Relaxed point defects in MgCu2In2S5 (I-42d)

Each is one defect in a periodic cell, named by the atoms that it adds and removes. Nearby atoms may have rearranged, and its site needn't be the most stable one. Unless it was free, the lattice is the bulk crystal's, which may come from another functional.

Cu in place of one In atom (Cu33In31Mg16S80, charge -2), loosely relaxed in r2SCAN+rVV10:
160
Lattice="11.0659 0 0 5.533 11.0659 0 2.7665 -2.7665 27.7555" pbc="T T T"
Mg 5.537 5.54 0.045
Mg 11.066 5.525 0.043
Mg 5.536 0.001 0.081
Mg 11.069 -0.001 0.064
Mg 2.771 2.751 0.053
Mg 8.304 2.759 0.056
Mg 8.301 8.308 0.056
Mg 13.834 8.317 0.055
S 4.219 4.09 1.448
S 12.383 6.977 1.449
S 1.326 1.444 1.457
S 6.887 1.427 1.47
S 9.759 4.079 1.462
S 6.847 6.986 1.461
S 9.717 9.643 1.468
S 15.28 9.622 1.459
Cu 5.547 2.758 2.81
Cu 11.057 8.312 2.809
Cu 11.031 2.712 2.859
In 8.303 5.533 2.868
In 13.836 5.534 2.882
Cu 5.574 8.352 2.864
In 2.667 -0.057 2.963
In 8.405 0.058 2.963
S 4.156 1.536 4.178
S 6.92 3.982 4.203
S 12.442 3.984 4.191
S 9.688 7.084 4.204
S 15.228 7.087 4.195
S 12.449 9.53 4.178
S 9.809 1.46 4.308
S 6.794 9.606 4.31
Cu 8.362 2.728 5.516
Cu 8.245 8.336 5.515
In 5.537 0.001 5.556
Cu 11.069 0 5.568
Cu 2.723 2.705 5.582
In 5.542 5.544 5.574
In 11.063 5.52 5.576
Cu 13.88 8.363 5.581
S 12.54 1.265 6.813
S 15.132 9.802 6.815
S 7.086 1.389 6.922
S 3.973 4.143 6.911
S 9.524 4.14 6.945
S 7.077 6.929 6.943
S 12.627 6.926 6.912
S 9.516 9.681 6.92
Cu 2.733 0.034 8.239
Cu 8.336 -0.034 8.237
In 11.13 2.666 8.179
In 5.469 8.403 8.175
In 5.526 2.76 8.261
Cu 8.299 5.533 8.296
Cu 13.833 5.534 8.296
In 11.075 8.308 8.262
S 12.421 4.291 9.646
S 15.246 6.778 9.644
S 4.145 1.217 9.66
S 9.69 1.219 9.654
S 6.903 4.305 9.673
S 9.697 6.761 9.671
S 6.908 9.848 9.656
S 12.454 9.851 9.661
Cu 5.532 -0.001 11.039
Cu 11.065 -0.001 11.036
In 8.322 2.758 10.981
In 13.818 2.77 10.982
Cu 5.526 5.543 11.042
Cu 11.071 5.523 11.042
In 8.278 8.306 10.979
In 13.845 8.297 10.98
S 6.857 1.326 12.422
S 12.385 1.322 12.429
S 4.207 4.209 12.422
S 9.746 4.211 12.434
S 6.853 6.855 12.432
S 12.391 6.857 12.42
S 9.741 9.738 12.423
S 15.28 9.742 12.429
Mg 2.767 -0.001 13.839
Mg 8.298 0 13.838
Mg 5.534 2.767 13.837
Mg 11.067 2.765 13.845
Mg 8.299 5.533 13.846
Mg 13.832 5.534 13.84
Mg 11.066 8.298 13.836
Mg 16.597 8.3 13.845
S 6.985 -1.455 15.304
S 12.52 -1.454 15.307
S 4.082 1.454 15.304
S 9.613 1.452 15.307
S 6.984 4.077 15.308
S 12.519 4.081 15.309
S 9.616 6.988 15.307
S 15.146 6.985 15.308
In 5.535 0 16.675
In 11.068 0 16.676
Cu 8.301 2.766 16.681
Cu 13.835 2.766 16.68
In 5.534 5.533 16.679
In 11.067 5.535 16.68
Cu 8.301 8.299 16.681
Cu 13.832 8.299 16.68
S 3.999 -1.382 18.067
S 9.531 -1.383 18.066
S 7.068 1.382 18.067
S 12.602 1.383 18.067
S 15.064 4.149 18.069
S 9.531 4.15 18.067
S 7.07 6.915 18.067
S 12.602 6.916 18.069
Cu 8.3 -0.001 19.442
Cu 13.834 0 19.442
In 5.534 2.765 19.448
In 11.067 2.766 19.446
Cu 8.301 5.532 19.442
Cu 13.834 5.532 19.443
In 11.067 8.3 19.447
In 16.6 8.298 19.445
S 6.921 -1.229 20.822
S 12.455 -1.23 20.821
S 4.147 1.227 20.824
S 9.68 1.228 20.821
S 6.921 4.303 20.822
S 12.453 4.303 20.822
S 9.68 6.762 20.821
S 15.214 6.761 20.822
Cu 5.536 0 22.197
Cu 11.068 0 22.194
In 8.299 2.765 22.217
In 13.833 2.767 22.218
Cu 11.066 5.532 22.195
Cu 16.599 5.531 22.196
In 8.3 8.297 22.219
In 13.833 8.299 22.219
S 4.308 -1.38 23.577
S 9.84 -1.379 23.575
S 6.766 1.375 23.58
S 12.299 1.375 23.578
S 9.835 4.155 23.577
S 15.369 4.156 23.58
S 12.296 6.909 23.575
S 17.827 6.91 23.576
In 8.303 -0.005 24.984
In 13.835 -0.005 24.983
Cu 5.535 2.766 24.959
Cu 11.068 2.766 24.957
In 8.299 5.537 24.981
In 13.832 5.538 24.984
Cu 11.07 8.298 24.961
Cu 16.599 8.298 24.961
S 6.857 -1.464 26.339
S 12.384 -1.46 26.336
S 15.293 1.45 26.336
S 9.758 1.455 26.338
S 6.843 4.083 26.337
S 12.378 4.078 26.338
S 9.753 6.99 26.334
S 15.28 6.996 26.339

Cu in place of one In atom (Cu33In31Mg16S80, charge -1, atomic moments summing to 0.9 μB), relaxed in r2SCAN+rVV10:
160
Lattice="11.0659 0 0 5.533 11.0659 0 2.7665 -2.7665 27.7555" pbc="T T T"
Mg 11.069 0 0.04
Mg 2.772 2.753 0.041
Mg 8.303 2.764 0.041
Mg 5.539 5.542 0.032
Mg 11.066 5.525 0.032
Mg 8.303 8.304 0.04
Mg 13.833 8.315 0.041
Mg 5.536 0.001 0.067
S 1.317 1.448 1.459
S 6.882 1.434 1.473
S 4.223 4.09 1.455
S 9.757 4.08 1.47
S 6.85 6.986 1.468
S 12.383 6.978 1.454
S 9.724 9.633 1.473
S 15.288 9.619 1.46
Cu 5.543 2.757 2.819
Cu 11.064 8.311 2.818
In 2.671 -0.058 2.922
In 8.402 0.06 2.923
Cu 11.036 2.72 2.866
In 8.303 5.533 2.86
In 13.836 5.534 2.859
Cu 5.572 8.345 2.866
S 4.145 1.527 4.181
S 6.918 3.981 4.209
S 12.446 3.987 4.203
S 9.688 7.086 4.209
S 15.225 7.083 4.204
S 12.46 9.541 4.181
S 9.799 1.467 4.307
S 6.808 9.6 4.306
Cu 8.36 2.728 5.53
Cu 8.245 8.337 5.529
In 5.536 0 5.557
Cu 11.07 -0.001 5.554
Cu 2.715 2.691 5.593
In 5.532 5.529 5.573
In 11.073 5.538 5.575
Cu 13.889 8.377 5.593
S 12.521 1.248 6.83
S 15.149 9.819 6.832
S 7.085 1.389 6.926
S 3.958 4.124 6.919
S 9.53 4.154 6.938
S 7.072 6.915 6.939
S 12.643 6.946 6.921
S 9.516 9.679 6.925
In 11.106 2.677 8.203
In 5.491 8.389 8.204
Cu 2.729 0.038 8.255
Cu 8.336 -0.039 8.255
In 5.527 2.756 8.281
Cu 8.299 5.532 8.301
Cu 13.833 5.534 8.303
In 11.071 8.312 8.281
S 12.423 4.283 9.635
S 15.242 6.781 9.636
S 4.141 1.215 9.659
S 9.685 1.22 9.663
S 6.901 4.304 9.668
S 9.698 6.761 9.666
S 6.913 9.845 9.664
S 12.456 9.852 9.661
Cu 5.53 0 11.041
Cu 11.065 -0.001 11.044
In 8.312 2.764 11.004
In 13.82 2.77 11.002
Cu 5.525 5.548 11.037
Cu 11.072 5.515 11.035
In 8.287 8.3 11.005
In 13.844 8.295 11.002
S 6.851 1.325 12.416
S 12.385 1.322 12.424
S 4.21 4.214 12.408
S 9.748 4.213 12.425
S 12.387 6.85 12.407
S 6.85 6.851 12.425
S 9.747 9.739 12.418
S 15.28 9.742 12.423
Mg 2.77 -0.001 13.848
Mg 8.296 0 13.846
Mg 5.53 2.77 13.844
Mg 13.832 5.533 13.845
Mg 11.069 8.295 13.845
Mg 11.066 2.765 13.855
Mg 8.3 5.532 13.855
Mg 16.598 8.299 13.854
S 6.985 -1.454 15.299
S 12.519 -1.452 15.301
S 9.612 1.45 15.302
S 4.083 1.453 15.299
S 6.981 4.078 15.302
S 12.519 4.082 15.302
S 9.618 6.985 15.302
S 15.147 6.982 15.302
In 5.534 0 16.683
In 11.068 0.001 16.684
Cu 8.3 2.766 16.675
Cu 13.834 2.766 16.674
In 5.534 5.532 16.688
In 11.068 5.534 16.688
Cu 8.302 8.3 16.674
Cu 13.833 8.299 16.674
S 3.997 -1.383 18.062
S 9.53 -1.385 18.062
S 7.071 1.383 18.062
S 12.604 1.384 18.063
S 9.529 4.148 18.063
S 15.062 4.148 18.064
S 7.073 6.918 18.062
S 12.604 6.918 18.065
Cu 8.301 -0.001 19.439
Cu 13.834 0.001 19.44
In 5.534 2.765 19.445
In 11.068 2.765 19.446
Cu 8.3 5.532 19.44
Cu 13.833 5.533 19.44
In 11.066 8.301 19.445
In 16.601 8.299 19.445
S 6.92 -1.227 20.821
S 12.454 -1.227 20.82
S 4.148 1.227 20.822
S 9.68 1.226 20.821
S 6.92 4.304 20.822
S 12.453 4.305 20.821
S 9.68 6.76 20.82
S 15.214 6.76 20.82
Cu 5.535 0 22.197
Cu 11.068 0 22.195
In 8.299 2.763 22.213
In 13.832 2.765 22.212
Cu 11.067 5.532 22.195
Cu 16.599 5.532 22.195
In 8.301 8.3 22.21
In 13.834 8.299 22.212
S 4.309 -1.382 23.578
S 9.841 -1.38 23.577
S 6.762 1.378 23.582
S 12.296 1.379 23.579
S 9.838 4.152 23.577
S 15.371 4.153 23.58
S 12.295 6.912 23.576
S 17.826 6.913 23.577
In 8.303 -0.002 24.965
In 13.836 -0.001 24.963
Cu 5.535 2.766 24.962
Cu 11.067 2.766 24.959
In 8.3 5.534 24.964
In 13.833 5.537 24.966
Cu 11.072 8.299 24.963
Cu 16.598 8.298 24.963
S 6.86 -1.46 26.342
S 12.383 -1.454 26.335
S 15.292 1.448 26.34
S 9.756 1.454 26.339
S 6.844 4.084 26.341
S 12.382 4.078 26.338
S 9.754 6.986 26.334
S 15.277 6.994 26.342

Mg in place of one S atom (Cu32In32Mg17S79, charge +2), loosely relaxed in r2SCAN+rVV10:
160
Lattice="11.0659 0 0 5.533 11.0659 0 2.7665 -2.7665 27.7555" pbc="T T T"
Mg 0.103 0.011 0.085
S 6.831 1.41 1.424
S 9.794 4.03 1.422
S 6.834 6.915 1.443
S 12.359 7.032 1.355
S 9.771 9.522 1.373
S 15.294 9.636 1.439
S 4.115 4.082 1.536
S 1.585 1.37 1.644
Cu 5.87 3.082 2.537
Cu 5.532 8.281 2.747
In 8.303 -0.022 2.846
Cu 11.111 2.7 2.757
In 8.353 5.502 2.787
In 13.779 5.802 2.847
Cu 11.089 8.312 2.813
In 3.139 -0.303 3.162
Mg 3.123 2.564 3.256
S 9.713 1.533 4.174
S 6.945 4.01 4.234
S 12.429 4.091 4.16
S 9.695 7.06 4.168
S 15.232 7.161 4.23
S 6.874 9.438 4.201
S 12.413 9.554 4.201
In 5.285 0.109 5.34
In 11.066 -0.029 5.558
Cu 8.313 2.7 5.582
In 5.563 5.602 5.581
Cu 8.307 8.275 5.575
Cu 13.79 8.352 5.592
In 10.948 5.61 5.714
Cu 13.487 3.132 5.899
S 6.95 1.337 6.802
S 12.598 1.377 6.945
S 4.062 4.172 6.947
S 9.509 9.697 6.9
S 15.05 9.701 6.945
S 9.484 4.097 6.961
S 7.09 6.913 6.98
S 12.599 6.936 6.951
Cu 8.208 0.033 8.24
Cu 2.79 -0.026 8.321
Cu 13.826 5.521 8.303
In 5.524 8.309 8.347
In 11.054 8.366 8.332
In 5.566 2.708 8.356
In 11.042 2.749 8.393
Cu 8.303 5.515 8.352
S 4.133 1.22 9.692
S 9.604 1.208 9.656
S 6.906 4.289 9.691
S 12.446 4.308 9.683
S 9.688 6.781 9.668
S 15.198 6.754 9.674
S 6.908 9.852 9.682
S 12.449 9.864 9.689
Cu 11.029 0.014 11.044
Cu 5.524 0.005 11.083
In 8.286 2.767 11.108
In 13.831 2.771 11.093
Cu 5.521 5.531 11.063
Cu 11.061 5.554 11.059
In 8.293 8.305 11.075
In 13.825 8.302 11.077
S 12.351 1.314 12.417
S 4.218 4.223 12.442
S 9.757 4.228 12.427
S 6.839 6.843 12.422
S 12.372 6.853 12.434
S 9.744 9.754 12.437
S 15.283 9.75 12.43
S 6.834 1.31 12.453
Mg 2.748 0.005 13.881
Mg 8.299 -0.006 13.895
Mg 5.525 2.768 13.902
Mg 11.06 2.771 13.89
Mg 8.296 5.536 13.886
Mg 13.826 5.54 13.891
Mg 11.058 8.303 13.891
Mg 16.596 8.295 13.884
S 6.98 -1.456 15.315
S 12.512 -1.455 15.309
S 4.072 1.446 15.311
S 9.616 1.449 15.313
S 6.984 4.083 15.313
S 12.514 4.082 15.311
S 9.615 6.98 15.313
S 15.149 6.984 15.313
In 5.529 -0.002 16.704
In 11.066 -0.003 16.706
Cu 8.298 2.762 16.681
Cu 13.83 2.765 16.681
In 5.532 5.532 16.707
In 11.065 5.53 16.708
Cu 8.3 8.299 16.679
Cu 13.832 8.296 16.683
S 3.994 -1.393 18.066
S 9.522 -1.389 18.065
S 7.071 1.383 18.064
S 12.608 1.382 18.065
S 9.524 4.141 18.064
S 15.056 4.143 18.064
S 7.074 6.919 18.062
S 12.609 6.913 18.067
Cu 8.298 -0.001 19.432
Cu 13.833 -0.006 19.429
In 5.531 2.764 19.435
In 11.067 2.761 19.433
Cu 8.298 5.53 19.426
Cu 13.831 5.526 19.436
In 11.071 8.296 19.439
In 16.596 8.295 19.434
S 6.926 -1.228 20.818
S 12.45 -1.227 20.811
S 4.151 1.212 20.811
S 9.684 1.217 20.815
S 6.916 4.312 20.81
S 12.449 4.302 20.818
S 9.687 6.742 20.808
S 15.22 6.744 20.814
Cu 5.536 -0.005 22.177
Cu 11.068 -0.004 22.176
In 8.301 2.771 22.166
In 13.832 2.754 22.171
Cu 11.063 5.523 22.184
Cu 16.599 5.526 22.187
In 8.3 8.285 22.16
In 13.84 8.286 22.174
S 4.32 -1.408 23.552
S 9.87 -1.407 23.566
S 6.76 1.386 23.558
S 12.287 1.376 23.57
S 9.842 4.137 23.576
S 15.38 4.127 23.568
S 12.289 6.913 23.563
S 17.829 6.912 23.566
In 8.311 -0.01 24.865
In 13.834 -0.027 24.88
Cu 11.051 2.743 24.945
Cu 5.539 2.754 24.941
In 8.304 5.536 24.913
In 13.831 5.52 24.897
Cu 11.058 8.28 24.94
Cu 16.648 8.313 24.955
S 6.87 -1.46 26.293
S 9.75 1.403 26.334
S 15.285 1.421 26.312
S 6.859 4.062 26.334
S 12.383 4.06 26.307
S 9.751 6.979 26.345
S 15.286 6.991 26.288
S 12.473 -1.492 26.369
Mg 5.516 -0.057 27.667
Mg 11.095 -0.051 27.714
Mg 8.316 2.741 27.707
Mg 13.83 2.739 27.701
Mg 11.03 5.473 27.719
Mg 16.632 5.581 27.691
Mg 13.81 8.258 27.702

Mg in place of one S atom (Cu32In32Mg17S79, charge +1, atomic moments summing to 0.6 μB), loosely relaxed in r2SCAN+rVV10:
160
Lattice="11.0659 0 0 5.533 11.0659 0 2.7665 -2.7665 27.7555" pbc="T T T"
Mg 0.037 0.014 0.013
Mg 8.26 8.278 0.011
S 6.838 1.405 1.433
S 1.405 1.457 1.428
S 9.747 4.066 1.412
S 6.816 6.916 1.439
S 12.352 7.031 1.352
S 9.738 9.559 1.436
S 15.288 9.632 1.422
S 4.09 4.08 1.508
Cu 5.836 3.072 2.531
Cu 11.072 2.735 2.742
In 8.324 5.516 2.814
Cu 5.55 8.311 2.753
Cu 11.107 8.33 2.817
In 8.301 -0.045 2.87
In 13.785 5.816 2.858
Mg 2.905 2.556 3.079
In 3.169 -0.141 3.237
S 9.726 1.528 4.176
S 6.943 3.981 4.233
S 12.404 4.123 4.158
S 9.695 7.073 4.167
S 15.269 7.146 4.236
S 6.916 9.454 4.191
S 12.468 9.506 4.226
In 5.374 0.164 5.379
In 11.097 -0.042 5.543
Cu 8.327 2.691 5.587
In 5.566 5.565 5.592
Cu 8.32 8.288 5.589
Cu 13.84 8.331 5.621
In 10.947 5.64 5.72
Cu 13.481 3.118 5.862
S 7.067 1.335 6.912
S 12.614 1.37 6.946
S 4.054 4.148 6.949
S 9.554 9.673 6.924
S 9.502 4.106 6.965
S 7.104 6.9 6.973
S 12.618 6.929 6.97
S 15.09 9.697 6.963
Cu 2.814 -0.04 8.304
Cu 8.284 -0.004 8.311
In 5.587 2.697 8.337
Cu 13.837 5.51 8.313
In 5.553 8.3 8.342
In 11.065 8.361 8.345
In 11.06 2.743 8.371
Cu 8.308 5.51 8.357
S 4.146 1.218 9.693
S 9.663 1.213 9.701
S 6.907 4.288 9.702
S 12.454 4.299 9.692
S 9.699 6.767 9.688
S 15.216 6.753 9.68
S 6.929 9.847 9.691
S 12.466 9.852 9.718
Cu 5.528 0.006 11.085
Cu 11.066 -0.004 11.071
In 8.299 2.767 11.094
In 13.844 2.762 11.08
Cu 5.526 5.531 11.07
Cu 11.068 5.535 11.069
In 8.305 8.297 11.071
In 13.837 8.289 11.077
S 12.376 1.316 12.441
S 9.758 4.223 12.447
S 6.844 6.845 12.437
S 12.38 6.842 12.446
S 9.752 9.748 12.448
S 15.29 9.744 12.446
S 6.843 1.314 12.457
S 4.221 4.219 12.451
Mg 2.761 -0.004 13.886
Mg 8.3 -0.009 13.89
Mg 5.529 2.765 13.898
Mg 11.063 2.763 13.89
Mg 8.295 5.534 13.887
Mg 13.829 5.529 13.894
Mg 11.065 8.295 13.888
Mg 16.6 8.292 13.889
S 6.982 -1.459 15.319
S 12.515 -1.457 15.319
S 4.078 1.444 15.319
S 9.615 1.445 15.318
S 6.984 4.08 15.32
S 12.514 4.075 15.321
S 9.616 6.98 15.318
S 15.151 6.978 15.32
In 5.531 -0.007 16.704
In 11.064 -0.006 16.706
Cu 8.297 2.759 16.684
Cu 13.831 2.759 16.686
In 5.531 5.526 16.709
In 11.064 5.528 16.707
Cu 8.3 8.295 16.684
Cu 13.831 8.291 16.685
S 3.994 -1.395 18.067
S 9.524 -1.394 18.066
S 7.07 1.379 18.066
S 12.608 1.377 18.068
S 9.524 4.138 18.066
S 15.058 4.136 18.068
S 7.074 6.915 18.066
S 12.605 6.912 18.068
Cu 8.296 -0.009 19.43
Cu 13.834 -0.009 19.434
In 5.531 2.757 19.438
In 11.067 2.759 19.433
Cu 8.298 5.525 19.429
Cu 13.83 5.522 19.432
In 11.065 8.291 19.438
In 16.597 8.294 19.435
S 6.917 -1.232 20.811
S 12.453 -1.234 20.811
S 4.147 1.214 20.814
S 9.68 1.214 20.804
S 6.914 4.305 20.808
S 12.447 4.301 20.811
S 9.683 6.741 20.809
S 15.217 6.744 20.804
Cu 5.531 -0.011 22.177
Cu 11.064 -0.008 22.167
In 8.301 2.762 22.165
In 13.829 2.759 22.176
Cu 11.063 5.519 22.181
Cu 16.599 5.529 22.177
In 8.299 8.28 22.172
In 13.831 8.28 22.167
S 9.857 -1.411 23.541
S 6.763 1.379 23.547
S 4.308 -1.403 23.553
S 12.273 1.384 23.551
S 9.839 4.131 23.562
S 15.366 4.149 23.551
S 12.284 6.913 23.554
S 17.826 6.903 23.562
In 8.313 -0.02 24.868
In 13.811 -0.019 24.876
Cu 11.052 2.748 24.947
Cu 5.548 2.776 24.905
In 8.307 5.524 24.914
In 13.815 5.52 24.909
Cu 11.058 8.284 24.938
Cu 16.607 8.289 24.937
S 6.873 -1.461 26.285
S 12.407 -1.477 26.313
S 9.738 1.41 26.32
S 15.251 1.477 26.25
S 6.851 4.062 26.319
S 12.354 4.082 26.315
S 9.745 6.973 26.324
S 15.258 6.992 26.295
Mg 5.468 -0.025 27.588
Mg 11.072 -0.045 27.725
Mg 8.3 2.736 27.713
Mg 13.806 2.752 27.707
Mg 16.62 5.578 27.695
Mg 13.785 8.254 27.749

Mg in place of one Cu atom (Cu31In32Mg17S80, charge +1), loosely relaxed in r2SCAN+rVV10:
160
Lattice="11.0659 0 0 5.533 11.0659 0 2.7665 -2.7665 27.7555" pbc="T T T"
S 1.308 1.454 1.431
S 6.846 1.45 1.43
S 4.219 4.083 1.431
S 9.753 4.082 1.431
S 6.843 6.986 1.431
S 12.379 6.984 1.43
S 9.75 9.617 1.43
S 15.286 9.613 1.431
In 2.761 0.002 2.797
In 8.302 0 2.798
Cu 5.531 2.764 2.79
Cu 11.066 2.77 2.797
In 8.297 5.534 2.797
In 13.832 5.533 2.8
Cu 5.532 8.298 2.796
Cu 11.068 8.303 2.789
S 4.146 1.542 4.173
S 9.685 1.541 4.176
S 6.916 3.987 4.17
S 12.447 3.996 4.179
S 9.682 7.08 4.169
S 15.216 7.071 4.179
S 6.911 9.528 4.177
S 12.45 9.526 4.173
In 5.532 0.001 5.521
In 11.063 0.002 5.529
Cu 2.766 2.767 5.539
Cu 8.302 2.768 5.536
In 5.526 5.516 5.523
In 11.069 5.549 5.522
Cu 8.295 8.299 5.534
Cu 13.83 8.298 5.537
S 7.073 1.38 6.912
S 12.607 1.382 6.927
S 3.985 4.148 6.927
S 9.516 4.169 6.906
S 7.079 6.899 6.906
S 12.61 6.918 6.925
S 9.523 9.685 6.911
S 15.054 9.683 6.925
In 11.09 2.825 8.242
In 5.505 8.242 8.242
Cu 2.805 0.03 8.275
Cu 8.262 -0.032 8.273
In 5.536 2.762 8.275
Cu 8.297 5.533 8.296
Cu 13.83 5.532 8.296
In 11.061 8.303 8.276
S 9.619 1.308 9.616
S 6.979 9.758 9.619
S 4.16 1.23 9.686
S 6.896 4.319 9.669
S 12.447 4.315 9.689
S 9.699 6.746 9.668
S 15.215 6.749 9.687
S 12.436 9.838 9.686
Mg 11.063 0 11.044
In 13.889 2.817 11.029
In 13.775 8.249 11.025
Cu 5.531 0 11.07
In 8.248 2.819 11.084
Cu 5.533 5.535 11.071
Cu 11.063 5.531 11.071
In 8.347 8.243 11.086
S 6.843 1.316 12.445
S 9.749 4.219 12.448
S 6.846 6.845 12.449
S 9.753 9.748 12.443
S 12.433 1.369 12.488
S 4.232 4.228 12.461
S 12.367 6.838 12.459
S 15.227 9.694 12.486
Mg 2.804 -0.015 13.934
Mg 8.261 0.013 13.932
Mg 5.534 2.764 13.909
Mg 11.051 2.804 13.935
Mg 8.299 5.532 13.909
Mg 13.832 5.532 13.907
Mg 11.063 8.301 13.907
Mg 16.611 8.263 13.933
S 6.969 -1.453 15.34
S 12.509 -1.445 15.322
S 4.098 1.449 15.341
S 9.623 1.442 15.321
S 6.981 4.083 15.328
S 12.515 4.096 15.341
S 9.619 6.981 15.326
S 15.152 6.967 15.34
In 11.067 -0.001 16.745
Cu 8.304 2.765 16.689
Cu 13.834 2.766 16.696
In 5.537 5.521 16.748
In 11.065 5.543 16.747
Cu 8.299 8.299 16.689
Cu 13.836 8.297 16.695
In 5.535 -0.001 16.758
S 3.986 -1.396 18.083
S 9.524 -1.393 18.08
S 7.083 1.394 18.082
S 12.61 1.391 18.078
S 9.523 4.141 18.078
S 15.057 4.136 18.087
S 7.077 6.925 18.078
S 12.611 6.929 18.085
Cu 8.3 5.533 19.448
Cu 8.304 -0.001 19.451
Cu 13.831 0 19.451
In 5.537 2.765 19.474
In 11.067 2.767 19.468
Cu 13.833 5.532 19.451
In 11.065 8.3 19.476
In 16.601 8.297 19.471
S 6.922 -1.221 20.825
S 12.453 -1.223 20.824
S 4.146 1.221 20.824
S 9.682 1.223 20.825
S 6.923 4.311 20.826
S 12.454 4.309 20.824
S 9.678 6.754 20.827
S 15.213 6.755 20.825
Cu 5.533 -0.001 22.193
Cu 11.066 -0.001 22.193
In 8.299 2.764 22.207
In 13.831 2.763 22.206
Cu 11.067 5.531 22.192
Cu 16.6 5.532 22.192
In 8.297 8.298 22.206
In 13.833 8.299 22.205
S 4.311 -1.387 23.567
S 9.843 -1.386 23.568
S 6.755 1.384 23.568
S 12.288 1.383 23.569
S 9.843 4.147 23.567
S 15.377 4.147 23.565
S 12.289 6.917 23.567
S 17.822 6.917 23.569
In 8.299 -0.001 24.927
In 13.832 -0.002 24.927
Cu 5.532 2.766 24.945
Cu 11.065 2.765 24.945
In 8.299 5.531 24.928
In 13.832 5.53 24.928
Cu 11.065 8.297 24.946
Cu 16.598 8.298 24.946
S 6.848 -1.451 26.315
S 12.382 -1.451 26.315
S 9.747 1.451 26.315
S 15.28 1.45 26.315
S 6.849 4.081 26.315
S 12.382 4.081 26.316
S 9.746 6.984 26.316
S 15.279 6.983 26.316
Mg 2.764 -2.766 27.744
Mg 5.532 0.001 27.744
Mg 11.066 0.001 27.743
Mg 8.298 2.767 27.743
Mg 13.832 2.766 27.743
Mg 11.065 5.533 27.743
Mg 16.599 5.534 27.743
Mg 13.83 8.299 27.743

Mg in place of one In atom (Cu32In31Mg17S80, charge -1), relaxed in r2SCAN+rVV10:
160
Lattice="11.0659 0 0 5.533 11.0659 0 2.7665 -2.7665 27.7555" pbc="T T T"
S 1.316 1.449 1.437
S 6.849 1.449 1.437
S 4.218 4.083 1.439
S 9.751 4.083 1.438
S 6.85 6.981 1.437
S 12.382 6.981 1.438
S 9.751 9.616 1.439
S 15.283 9.616 1.439
In 2.766 -0.001 2.826
In 8.299 -0.001 2.826
Cu 5.534 2.765 2.808
Cu 11.067 2.766 2.807
In 8.3 5.532 2.826
In 13.833 5.532 2.828
Cu 5.535 8.298 2.807
Cu 11.068 8.298 2.807
S 4.154 1.538 4.193
S 9.687 1.538 4.192
S 6.913 3.993 4.192
S 12.446 3.993 4.193
S 9.688 7.071 4.192
S 15.221 7.072 4.192
S 6.912 9.526 4.193
S 12.445 9.526 4.193
In 5.534 0.001 5.576
In 11.066 0 5.576
Cu 2.768 2.766 5.566
Cu 8.301 2.766 5.565
In 5.534 5.533 5.575
In 11.067 5.532 5.576
Cu 8.3 8.299 5.564
Cu 13.834 8.299 5.564
S 7.073 1.388 6.941
S 12.604 1.389 6.942
S 3.995 4.147 6.94
S 9.527 4.147 6.941
S 7.073 6.921 6.941
S 12.604 6.922 6.94
S 9.526 9.679 6.94
S 15.06 9.68 6.94
Cu 2.767 0.001 8.311
Cu 8.301 0.002 8.311
In 5.535 2.768 8.333
In 11.066 2.768 8.334
Cu 8.301 5.534 8.312
Cu 13.834 5.534 8.309
In 5.533 8.301 8.333
In 11.065 8.301 8.333
S 4.147 1.228 9.685
S 9.679 1.228 9.688
S 6.924 4.306 9.69
S 12.455 4.309 9.687
S 9.676 6.763 9.69
S 15.21 6.761 9.687
S 6.92 9.841 9.687
S 12.453 9.841 9.686
Cu 5.533 0.002 11.066
Cu 11.066 0.002 11.071
In 8.303 2.766 11.083
In 13.83 2.763 11.078
Cu 5.535 5.536 11.066
Cu 11.063 5.533 11.066
In 8.297 8.304 11.083
In 13.835 8.306 11.078
S 6.85 1.307 12.442
S 12.381 1.317 12.44
S 4.225 4.217 12.439
S 9.761 4.219 12.446
S 6.84 6.85 12.444
S 12.375 6.851 12.439
S 15.286 9.75 12.441
S 9.751 9.761 12.441
Mg 2.74 -0.02 13.92
Mg 8.326 0.02 13.919
Mg 11.042 2.737 13.92
Mg 5.54 2.763 13.891
Mg 8.301 5.535 13.892
Mg 13.833 5.534 13.886
Mg 11.056 8.301 13.891
Mg 16.623 8.328 13.919
S 6.976 -1.454 15.313
S 12.488 -1.421 15.331
S 9.646 1.418 15.332
S 4.089 1.453 15.315
S 6.984 4.084 15.321
S 12.518 4.084 15.309
S 9.615 6.983 15.326
S 15.148 6.981 15.311
In 5.533 -0.002 16.708
Mg 11.067 -0.002 16.701
Cu 8.328 2.747 16.655
Cu 13.808 2.747 16.688
In 5.539 5.545 16.711
In 11.061 5.518 16.71
Cu 8.275 8.327 16.666
Cu 13.851 8.318 16.682
S 9.544 -1.363 18.042
S 12.588 1.358 18.043
S 3.992 -1.39 18.069
S 7.074 1.393 18.062
S 9.524 4.137 18.075
S 15.058 4.146 18.059
S 7.076 6.926 18.075
S 12.606 6.917 18.059
Cu 8.305 -0.008 19.406
Cu 13.815 0.006 19.421
In 11.098 2.725 19.394
In 5.527 2.762 19.427
Cu 8.3 5.532 19.432
Cu 13.833 5.531 19.43
In 11.073 8.302 19.426
In 16.567 8.336 19.393
S 6.917 -1.22 20.811
S 12.447 -1.226 20.811
S 4.15 1.218 20.813
S 9.68 1.222 20.807
S 6.914 4.307 20.812
S 12.439 4.305 20.805
S 9.687 6.757 20.811
S 15.225 6.758 20.806
Cu 5.534 -0.001 22.181
Cu 11.063 0.001 22.175
In 8.307 2.763 22.164
In 13.828 2.767 22.161
Cu 11.068 5.532 22.179
Cu 16.598 5.532 22.179
In 8.29 8.298 22.163
In 13.836 8.297 22.161
S 4.306 -1.394 23.559
S 9.842 -1.392 23.56
S 6.76 1.39 23.561
S 12.291 1.389 23.559
S 9.843 4.144 23.562
S 15.372 4.14 23.559
S 12.293 6.922 23.56
S 17.824 6.917 23.563
In 8.301 -0.001 24.907
In 13.832 0 24.906
Cu 5.532 2.764 24.942
Cu 11.067 2.764 24.942
In 8.301 5.532 24.912
In 13.834 5.533 24.908
Cu 11.066 8.297 24.942
Cu 16.599 8.296 24.942
S 12.387 -1.45 26.316
S 6.854 -1.45 26.316
S 9.746 1.447 26.318
S 15.278 1.446 26.317
S 6.853 4.082 26.318
S 12.388 4.083 26.317
S 9.747 6.981 26.32
S 15.279 6.979 26.319
Mg 5.535 -0.001 27.747
Mg 11.068 -0.001 27.746
Mg 8.3 2.764 27.748
Mg 13.833 2.765 27.747
Mg 11.068 5.532 27.747
Mg 16.6 5.532 27.748
Mg 8.299 8.298 27.749
Mg 13.832 8.298 27.748
